Relaxed crystal structures

GaAl3N4 (Cm), relaxed in r2SCAN:
{"group": "Cm", "cell": {"a": 11.437, "b": 3.125, "c": 5.41, "beta": 118.23}, "sites": [["Ga", "2a", 0, 0, 0], ["Al", "2a", 0.2479, 0, 0.5825], ["Al", "2a", 0.4992, 0, 0.4999], ["Al", "2a", 0.7503, 0, 0.0836], ["N", "2a", 0.1937, 0, 0.1936], ["N", "2a", 0.4357, 0, 0.7633], ["N", "2a", 0.6886, 0, 0.6899], ["N", "2a", 0.9389, 0, 0.2791]]}

Al3BN4 (P1), no spin, relaxed in r2SCAN:
{"group": "P1", "cell": {"a": 5.557, "b": 3.113, "c": 5.218, "alpha": 86.52, "beta": 117.2, "gamma": 104.18}, "sites": [["Al", "1a", 0, 0, 0], ["Al", "1a", 0.4784, 0.2724, 0.5785], ["Al", "1a", 0.9704, 0.5337, 0.4742], ["B", "1a", 0.4522, 0.6262, 0.0252], ["N", "1a", 0.0982, 0.0951, 0.382], ["N", "1a", 0.1293, 0.5644, 0.8845], ["N", "1a", 0.5898, 0.4468, 0.2965], ["N", "1a", 0.5939, 0.7929, 0.828]]}

Ca3UN4 (I4/mmm), relaxed in r2SCAN:
{"group": "I4/mmm", "cell": {"a": 4.878, "c": 9.898}, "sites": [["Ca", "2a", 0, 0, 0], ["Ca", "4d", 0, 0.5, 0.25], ["U", "2b", 0, 0, 0.5], ["N", "4c", 0, 0.5, 0], ["N", "4e", 0, 0, 0.2981]]}
